Relaxed surfaces of Th3IrTe2 (C2/m)

Miller indices refer to the conventional cell with roughly a = 7.6 Å, b = 13.1 Å, c = 7.9 Å, beta = 108.8°. A slab's termination, or an adsorbate's site, needn't be the most stable one. Unless it was free, the lattice is the bulk crystal's, which may come from another functional.

A (131) slab (8 Ir, 16 Te and 24 Th atoms), relaxed in r2SCAN+rVV10:
48
Lattice="9.9705 0 0 4.2596 11.7982 0 0 0 25.561" pbc="T T F"
Te 5.152 4.896 7.829
Te 9.067 6.851 7.768
Th 0.367 0.165 8.124
Te 6.942 0.916 8.063
Th 3.602 1.776 8.149
Th 1.992 5.501 8.135
Te 12.889 8.775 8.075
Th 9.734 9.941 8.133
Ir 1.073 2.876 8.214
Ir 7.156 10.871 8.235
Th 8.345 3.761 8.414
Th 6.14 8.189 8.45
Th 10.782 3.042 11.038
Th 5.473 5.111 11.085
Th 7.199 10.569 11.073
Ir 8.076 3.936 11.198
Te 2.171 5.885 11.213
Th 8.833 6.716 11.187
Ir 6.196 7.881 11.217
Te 10.344 9.824 11.169
Te 3.955 2.035 11.275
Te 14.227 11.794 11.261
Th 7.072 1.268 11.495
Th 3.486 8.745 11.475
Th 8.109 3.696 14.066
Th 5.984 8.018 14.086
Te 1.255 2.929 14.286
Te 5.212 4.969 14.3
Ir 3.273 8.881 14.344
Te 7.298 10.878 14.348
Ir 7.104 1.028 14.363
Te 9.096 6.938 14.392
Th 10.607 10.047 14.374
Th 4.398 1.922 14.523
Th 2.271 6.193 14.488
Th 13.967 11.651 14.476
Th 6.835 1.203 17.147
Th 3.329 8.574 17.111
Ir 4.137 2.088 17.347
Ir 2.313 5.891 17.326
Th 1.608 3.188 17.412
Th 4.843 4.8 17.437
Th 9.706 6.821 17.428
Th 7.478 11.262 17.426
Te 8.239 4.048 17.498
Te 6.551 7.987 17.486
Te 0.058 0.069 17.732
Te 10.373 9.912 17.793

A (10-1) slab (8 Ir, 16 Te and 24 Th atoms), relaxed in r2SCAN+rVV10:
48
Lattice="8.972 0 0 0 13.0736 0 0 0 25.5772" pbc="T T F"
Te 6.768 6.537 7.746
Te 2.442 6.537 7.86
Th 8.557 0 8.138
Te 2.309 2.036 8.076
Th 4.782 4.059 8.13
Th 4.782 9.015 8.13
Te 2.309 11.037 8.076
Th 4.961 0 8.175
Ir 6.752 2.127 8.239
Ir 6.752 10.947 8.239
Th 8.82 4.09 8.434
Th 8.82 8.984 8.434
Th 6.876 2.375 11.065
Th 1.814 6.537 11.065
Th 6.876 10.698 11.065
Ir 8.956 4.343 11.207
Te 4.471 4.527 11.209
Th 7.107 6.537 11.164
Te 4.471 8.546 11.209
Ir 8.956 8.731 11.207
Te 0.005 0 11.285
Te 4.452 0 11.265
Th 2.062 2.393 11.499
Th 2.062 10.68 11.499
Th 0.064 4.144 14.078
Th 0.064 8.93 14.078
Te 2.122 6.537 14.292
Te 6.646 6.537 14.312
Th 3.992 0 14.413
Te 6.627 2.01 14.368
Ir 2.142 2.194 14.37
Ir 2.142 10.88 14.37
Te 6.627 11.064 14.368
Th 0.313 0 14.512
Th 4.223 4.161 14.512
Th 4.223 8.912 14.512
Th 2.279 2.447 17.144
Th 2.279 10.627 17.144
Ir 4.347 4.41 17.338
Ir 4.347 8.663 17.338
Th 6.316 2.478 17.447
Th 2.541 6.537 17.439
Th 6.137 6.537 17.402
Th 6.316 10.596 17.447
Te 8.789 4.5 17.501
Te 8.789 8.573 17.501
Te 8.656 0 17.717
Te 4.331 0 17.831

A (001) slab (8 Ir, 16 Te and 24 Th atoms), relaxed in r2SCAN+rVV10:
48
Lattice="7.5546 0 0 -0.0393 13.1076 0 0 0 30.4681" pbc="T T F"
Te 2.657 4.437 7.978
Te 2.636 8.581 7.955
Te 6.399 11.343 8.006
Th 1.087 6.57 9.903
Th 5.141 9.086 9.873
Th 1.341 10.645 9.908
Th 1.393 2.466 10.013
Th 5.091 4.116 9.995
Th 4.749 13.072 10.072
Ir 3.721 2.202 11.535
Ir 7.54 4.353 11.486
Te 3.792 6.575 11.502
Ir -0.026 8.745 11.478
Ir 3.756 10.936 11.525
Te -0.015 13.091 11.577
Th 6.559 6.533 13.026
Th 2.351 8.963 13.037
Th 6.134 2.402 13.063
Th 2.352 4.172 13.09
Th 6.131 10.654 13.102
Th 2.733 13.096 13.138
Te 5.197 0.073 15.237
Te 1.086 2.121 15.231
Te 5.018 4.398 15.224
Te 1.368 6.68 15.232
Te 4.876 8.622 15.236
Te 1.225 10.904 15.244
Th 3.51 2.206 17.33
Th 0.112 4.648 17.367
Th 3.893 6.339 17.432
Th 7.239 8.769 17.442
Th 3.892 11.13 17.378
Th 0.11 12.901 17.405
Te 6.259 2.211 18.892
Ir 2.487 4.367 18.943
Ir 2.523 13.1 18.933
Ir 6.27 6.557 18.99
Te 2.451 8.728 18.966
Ir 6.258 10.949 18.982
Th 1.495 2.23 20.396
Th 1.153 11.186 20.473
Th 4.851 12.836 20.455
Th 4.903 4.657 20.56
Th 1.103 6.217 20.595
Th 5.157 8.732 20.565
Te 7.399 3.96 22.462
Te 3.608 6.722 22.513
Te 3.587 10.866 22.49

A (021) slab (12 Ir, 24 Te and 36 Th atoms), relaxed in r2SCAN+rVV10:
72
Lattice="9.9705 0 0 -1.9003 15.0288 0 0 0 30.3382" pbc="T T F"
Te 9.95 0.137 7.632
Th 7.163 1.189 8.707
Te 3.991 1.947 8.73
Te 2.957 9.44 8.719
Th 6.111 8.652 8.791
Th 0.785 2.763 9.06
Th -0.234 10.283 9.106
Ir 8.129 3.584 9.596
Ir 7.152 11.043 9.571
Th 5.497 4.63 9.912
Th 4.544 12.127 9.914
Te 2.129 5.321 10.243
Te 1.219 12.778 10.269
Th 7.879 13.592 10.48
Th 8.8 6.107 10.576
Ir 5.269 14.651 11.03
Ir 6.178 7.15 11.078
Th 4.428 0.287 11.634
Th 3.43 7.817 11.66
Te 1.308 1.425 11.8
Te 0.353 8.978 11.84
Th 8.13 2.141 12.064
Th 7.177 9.668 12.076
Te 5.19 3.199 12.699
Te 4.238 10.72 12.707
Th 2.283 4.258 13.488
Th 1.341 11.779 13.51
Te 9.142 5.029 13.625
Te 8.194 12.551 13.611
Th 6.008 6.092 13.731
Th 5.07 13.612 13.718
Ir 3.288 6.782 14.334
Ir 2.348 14.305 14.343
Th 1.627 0.373 14.809
Th 0.673 7.886 14.804
Te 8.29 1.066 15.169
Te 7.34 8.58 15.169
Th 4.982 1.759 15.529
Th 4.036 9.274 15.535
Ir 2.361 2.855 15.995
Ir 1.421 10.378 16.004
Th -0.361 3.548 16.62
Th -1.299 11.069 16.608
Te 6.485 4.61 16.727
Te 5.538 12.131 16.713
Th 3.368 5.381 16.828
Th 2.426 12.902 16.85
Te 0.471 6.441 17.631
Te -0.481 13.961 17.639
Th 7.502 7.492 18.262
Th 6.549 15.019 18.274
Te 5.301 0.707 18.538
Te 4.355 8.182 18.498
Th 2.181 1.844 18.704
Th 1.279 9.343 18.678
Ir 9.41 2.509 19.309
Ir 8.501 10.011 19.26
Th 5.879 11.054 19.762
Th 6.8 3.568 19.858
Te 3.489 4.383 20.069
Te 2.579 11.84 20.095
Th 0.165 5.033 20.425
Th -0.789 12.53 20.426
Ir 6.551 13.577 20.742
Ir 7.528 6.117 20.767
Th 4.943 6.878 21.232
Th 3.924 14.397 21.278
Th 8.569 8.508 21.548
Te 2.618 0.184 21.608
Th 9.416 0.942 21.631
Te 1.752 7.72 21.619
Te 6.629 1.995 22.706

A (22-1) slab (16 Ir, 32 Te and 48 Th atoms), relaxed in r2SCAN+rVV10:
96
Lattice="15.0573 0 0 -1.2583 15.0567 0 0 0 28.5905" pbc="T T F"
Te 10.313 8.964 7.784
Th 8.542 3.56 8.491
Th 8.033 11.094 8.471
Ir 6.9 5.688 8.572
Ir 6.334 13.271 8.562
Te 3.383 2.596 8.85
Te 2.747 10.167 8.84
Th 5.87 0.341 8.873
Th 5.189 7.902 8.891
Te 14.426 7.459 9.194
Te 13.751 15.006 9.198
Th 1.323 4.98 9.517
Th 0.667 12.529 9.546
Th 12.504 9.936 9.905
Th 13.144 2.391 10.019
Te 11.006 4.793 10.012
Th 8.639 7.303 9.955
Th 8.01 14.801 10.03
Te 10.366 12.359 10.11
Ir 6.86 9.477 10.443
Ir 7.494 1.944 10.451
Th 5.665 4.151 10.541
Th 5.035 11.672 10.533
Te 3.482 6.63 11.159
Te 2.87 14.17 11.155
Ir -0.031 3.739 11.51
Th 1.119 8.981 11.543
Ir -0.661 11.255 11.536
Th 1.746 1.44 11.556
Th 13.375 6.07 11.976
Th 12.742 13.593 11.997
Te 10.945 8.308 12.129
Te 11.568 0.76 12.19
Th 9.336 3.079 12.444
Th 8.681 10.597 12.449
Te 7.562 5.728 12.587
Te 6.922 13.25 12.592
Th 6.403 0.825 12.908
Th 5.77 8.352 12.916
Te 4.045 2.966 13.329
Te 3.418 10.499 13.318
Th 1.657 5.229 13.361
Th 1.022 12.764 13.351
Ir 0.615 0.014 13.789
Th 13.909 2.304 13.774
Ir -0.007 7.546 13.768
Th 13.291 9.83 13.763
Te 11.607 4.767 14.287
Te 10.979 12.261 14.304
Ir 8.172 1.957 14.802
Th 9.295 7.197 14.828
Ir 7.535 9.482 14.823
Th 8.677 14.723 14.817
Th 6.507 4.264 15.24
Th 5.872 11.798 15.229
Te 4.11 6.528 15.273
Te 3.484 14.061 15.262
Th 2.384 1.146 15.683
Th 1.759 8.676 15.675
Te 0.607 3.778 15.999
Te -0.033 11.299 16.004
Th 13.905 6.431 16.141
Th 13.25 13.949 16.147
Te 12.276 1.211 16.4
Te 11.641 8.72 16.462
Th 9.844 3.434 16.593
Th 9.211 10.958 16.615
Th 7.041 0.531 17.035
Th 6.409 8.047 17.048
Ir 8.19 5.772 17.055
Ir 7.559 13.289 17.081
Te 4.659 2.858 17.435
Te 4.046 10.398 17.432
Th 1.864 12.877 18.049
Ir 1.293 0.027 18.14
Th 2.494 5.355 18.058
Ir 0.668 7.55 18.147
Te 12.22 4.668 18.48
Th 14.576 2.227 18.56
Th 13.947 9.724 18.635
Te 11.58 12.235 18.578
Th 9.442 14.636 18.572
Th 10.082 7.092 18.685
Th 6.861 4.498 19.044
Th 6.206 12.048 19.073
Te 8.835 2.021 19.392
Te 8.16 9.568 19.396
Th 2.917 1.629 19.718
Th 2.339 9.126 19.699
Te 4.145 14.432 19.741
Te 4.782 6.861 19.751
Ir 1.195 3.757 20.028
Ir 0.629 11.339 20.019
Th 14.553 5.933 20.119
Th -1.013 13.468 20.1
Te 12.273 8.063 20.806

A (110) slab (4 Ir, 8 Te and 12 Th atoms), relaxed in r2SCAN+rVV10 with the first 10 atoms held:
24
Lattice="7.5546 0 0 -1.2715 7.7416 0 0 0 27.2869" pbc="T T F"
Th 6.172 0.815 11.538
Te 1.263 2.942 11.921
Th 3.908 5.069 12.303
Ir 6.285 6.501 12.974
Th 2.403 0.298 13.192
Te 4.904 2.299 14.095
Th -0.258 4.385 14.618
Te 2.525 5.884 15.063
Th 5.309 7.383 15.508
Te 1.419 1.727 16.031
Te 1.384 4.108 7.861
Te 7.528 0.078 8.574
Th 3.666 6.02 8.638
Th 2.584 1.627 9.459
Te 5.194 3.479 9.714
Th 0.098 5.612 10.553
Ir 2.509 7.156 10.823
Th 3.921 3.689 16.902
Ir 6.314 5.22 17.214
Th 1.113 6.702 17.826
Te 5.1 1.077 18.272
Th 0.214 3.222 18.524
Ir 2.485 4.765 19.079
Th 4.828 6.08 19.359

A (010) slab (4 Ir, 8 Te and 12 Th atoms), relaxed in r2SCAN+rVV10 with the first 8 atoms held:
24
Lattice="7.5743 0 0 -2.5364 7.424 0 0 0 26.6798" pbc="T T F"
Te 3.787 0 12.333
Th 1.007 1.537 12.333
Te -1.268 3.712 12.333
Th 4.031 5.887 12.333
Te 2.519 3.712 14.347
Ir 0 0 14.525
Th 5.184 1.564 14.741
Th -0.146 5.86 14.741
Te -1.268 3.712 7.73
Ir 3.787 0 8.197
Th 1.449 1.536 8.287
Th 3.589 5.888 8.287
Th 5.198 1.62 9.905
Th -0.16 5.804 9.905
Ir 0 0 10.055
Te 2.519 3.712 10.326
Th 1.349 1.57 16.522
Th 3.688 5.854 16.522
Ir 3.787 0 16.759
Te -1.268 3.712 16.796
Th 4.911 1.637 18.603
Th 0.127 5.787 18.603
Te 2.519 3.712 18.84
Te 0 0 19.113

A (11-1) slab (8 Ir, 16 Te and 24 Th atoms), relaxed in r2SCAN+rVV10:
48
Lattice="8.972 0 0 -4.253 14.4983 0 0 0 26.9232" pbc="T T F"
Te 8.903 0.132 7.708
Te 4.531 0.472 7.849
Th 6.941 2.218 8.895
Th 4.887 9.518 8.938
Th 2.005 2.023 9.136
Th -0.179 9.287 9.31
Ir -0.09 3.909 9.813
Te 4.461 4.087 9.776
Ir -2.152 11.077 9.846
Te 2.363 11.228 9.778
Th 5.035 13.127 10.547
Th -0.256 13.235 10.476
Th 1.774 5.839 10.584
Th 7.07 5.903 10.64
Te 6.63 0.473 11.497
Te 4.439 7.71 11.475
Ir 2.123 0.601 11.556
Ir -0.018 7.828 11.609
Th 0.059 2.464 12.3
Th -2.1 9.701 12.338
Th 4.179 2.273 12.669
Th 2.084 9.526 12.66
Te -0.004 11.79 13.427
Te 2.131 4.539 13.496
Te 6.606 4.514 13.468
Te 4.493 11.815 13.455
Th 0.042 6.802 14.263
Th -2.053 14.056 14.254
Th 4.227 6.628 14.585
Th 2.068 13.865 14.623
Ir 2.144 8.501 15.314
Ir 4.256 1.23 15.367
Te -0.251 1.358 15.426
Te -2.313 8.619 15.448
Th 4.029 10.426 16.283
Th 0.353 10.49 16.339
Th 2.383 3.093 16.447
Th 6.064 3.202 16.377
Te -0.236 5.101 17.145
Ir 4.279 5.252 17.077
Te -2.335 12.241 17.147
Ir 2.217 12.419 17.11
Th 2.306 7.042 17.613
Th 0.121 14.306 17.787
Th 6.212 6.81 17.985
Th 4.158 14.11 18.028
Te 1.848 1.359 19.074
Te 6.448 1.699 19.215

A (021) slab (6 Ir, 12 Te and 18 Th atoms), relaxed in r2SCAN+rVV10 with the first 12 atoms held:
36
Lattice="7.5743 0 0 1.2507 9.8917 0 0 0 29.5645" pbc="T T F"
Te 5.038 5.572 12.716
Th 3.641 2.807 13.49
Th 2.258 6.725 13.732
Te 3.77 9.689 13.658
Ir 1.251 4.124 14.361
Th 7.428 1.67 14.782
Te 7.557 8.358 15.169
Th 6.435 5.154 15.557
Ir 5.038 2.701 15.977
Th 4.031 0.099 16.606
Te 3.77 7.027 16.681
Th 2.648 4.017 16.848
Te 8.689 9.883 7.653
Te 6.129 4.212 8.742
Th 7.276 7.254 8.704
Th 4.93 1.133 9.057
Ir 5.059 8.503 9.624
Th 3.639 6.026 9.935
Te 2.568 2.791 10.264
Th 2.644 9.509 10.512
Ir 1.249 7.057 11.044
Th 7.819 4.423 11.648
Te 6.308 1.478 11.801
Th 6.47 8.338 12.078
Te 1.241 1.266 17.62
Th 1.083 8.377 18.271
Te 7.561 5.339 18.514
Th 6.029 2.426 18.677
Ir 6.268 9.675 19.267
Th 4.903 7.194 19.731
Te 3.68 4.008 20.086
Th 2.577 0.787 20.425
Ir 2.479 8.221 20.777
Th 1.385 5.776 21.233
Th 7.77 9.555 21.545
Te 7.697 2.701 21.616

A (11-1) slab (4 Ir, 8 Te and 12 Th atoms), relaxed in r2SCAN+rVV10 with the first 9 atoms held:
24
Lattice="7.5546 0 0 2.5255 8.6092 0 0 0 26.4218" pbc="T T F"
Th 2.403 3.426 11.399
Th 3.919 8.502 11.453
Te 8.973 6.475 12.297
Ir 7.557 2.216 12.373
Th 5.18 0.747 12.96
Th 6.581 4.668 13.462
Te 3.797 3.318 14.252
Te 5.06 7.623 14.252
Th 1.013 1.969 15.042
Th 2.473 1.604 8.216
Te 2.494 8.475 8.384
Te 8.684 4.385 8.481
Th 7.475 7.185 9.662
Th 6.283 2.537 9.922
Ir 3.85 1.058 10.451
Te 4.988 5.428 10.546
Th 2.386 5.951 15.453
Te 6.135 0.161 16.169
Ir 7.617 4.481 16.174
Th 6.142 6.809 17.046
Th 5.228 3.205 17.077
Ir 3.876 5.404 17.83
Te 2.608 1.233 17.886
Th 1.63 4.137 18.418

A (22-1) slab (8 Ir, 16 Te and 24 Th atoms), relaxed in r2SCAN+rVV10 with the first 19 atoms held:
48
Lattice="7.5546 0 0 1.254 15.005 0 0 0 28.0564" pbc="T T F"
Th 2.784 1.548 11.916
Te 0 0 12.14
Th 6.025 13.457 12.364
Th 1.132 9.149 12.78
Te 3.632 11.344 12.762
Th 3.908 6.079 13.217
Ir 6.285 7.661 13.227
Te 1.263 3.988 13.761
Ir 3.795 0.314 14.295
Th 6.172 1.896 14.305
Th 2.648 13.831 14.742
Te 7.702 11.636 14.76
Th 5.309 9.523 15.159
Te 2.525 7.975 15.382
Th 7.296 6.427 15.606
Th 2.403 2.119 16.023
Te 4.904 4.315 16.005
Ir 7.557 0.631 16.47
Th 6.434 14.054 16.46
Th 2.212 0.842 7.984
Ir 8.714 14.465 8.022
Te 3.923 10.627 8.287
Th 6.398 12.905 8.312
Te 6.309 6.988 8.649
Th 1.388 8.743 8.987
Th 6.094 1.204 9.54
Te 1.165 3.391 9.491
Th 3.737 5.319 9.493
Ir 4.98 14.638 9.932
Th 2.602 13.01 10.003
Te 7.478 11.069 10.573
Ir 2.543 7.304 10.979
Th 4.956 8.9 10.997
Th 7.634 5.861 11.443
Te 5.26 3.603 11.658
Te 3.838 11.905 16.945
Th 1.157 9.931 17.533
Ir 6.348 8.312 17.618
Te 1.381 4.591 17.926
Th 4.014 6.729 18.056
Th 6.395 2.619 18.169
Th 2.37 14.232 18.528
Te 3.755 0.943 18.802
Th 4.925 10.078 19.198
Te 7.392 12.357 19.209
Ir 2.587 8.591 19.493
Th 7.853 7 19.581
Te 5.534 4.916 20.236

A (111) slab (12 Ir, 24 Te and 36 Th atoms), relaxed in r2SCAN+rVV10:
72
Lattice="12.5436 0 0 6.1052 13.8208 0 0 0 28.3416" pbc="T T F"
Te 9.163 8.144 7.648
Te 15.479 8.197 7.931
Th 6.047 7.988 8.287
Th 3.114 1.19 8.427
Te 15.304 12.632 9.21
Th 3.211 5.36 9.344
Th 8.988 5.555 9.307
Te 12.292 5.641 9.258
Ir 6.145 5.545 9.406
Th 6.368 12.159 9.385
Ir 9.212 12.509 9.369
Th 11.995 12.542 9.357
Th 5.895 3.01 10.437
Th 9.055 9.924 10.376
Te 9.324 2.635 10.519
Te 12.411 9.605 10.516
Ir 3.04 2.79 10.635
Ir 6.166 9.705 10.56
Th 15.781 9.88 10.725
Th 12.712 2.995 10.885
Th 3.1 0.161 11.828
Th 6.183 7.123 11.788
Te 12.511 0.011 12.052
Te 9.31 6.911 12.123
Te 15.589 6.94 12.061
Te 6.24 0.011 12.188
Th 12.445 6.747 12.396
Th 15.492 13.636 12.391
Th 2.874 3.964 13.223
Th 5.922 10.858 13.215
Te 6.281 4.218 13.41
Te 9.321 11.105 13.414
Th 9.682 3.801 13.543
Ir 12.545 4.105 13.469
Th 12.754 10.749 13.501
Ir 15.602 11.023 13.451
Th 12.334 1.617 14.841
Th 15.405 8.566 14.799
Te 3.222 1.262 14.927
Ir 9.486 1.343 14.891
Te 6.262 8.149 14.932
Ir 12.542 8.261 14.872
Th 6.621 1.509 15.127
Th 9.67 8.402 15.118
Th 12.642 5.619 15.945
Th 15.7 12.552 15.951
Te 3.233 5.456 16.218
Te 6.303 12.356 16.153
Te 9.499 5.427 16.28
Te 12.576 12.356 16.29
Th 9.443 12.206 16.514
Th 6.361 5.243 16.554
Th 12.375 9.372 17.456
Th 9.306 2.487 17.616
Ir 9.503 9.577 17.707
Ir 6.378 2.662 17.782
Te 12.676 2.762 17.826
Te 15.764 9.732 17.822
Th 6.648 9.357 17.905
Th 3.488 2.443 17.966
Ir 6.399 6.822 18.936
Th 6.176 0.208 18.957
Th 3.556 6.812 19.034
Th 9.333 7.007 18.997
Th 6.654 13.645 18.985
Ir 9.436 13.679 18.973
Te 12.795 6.726 19.084
Te 15.888 13.555 19.131
Th 9.429 11.177 19.914
Th 6.497 4.379 20.054
Te 9.608 4.17 20.411
Te 3.381 4.223 20.693
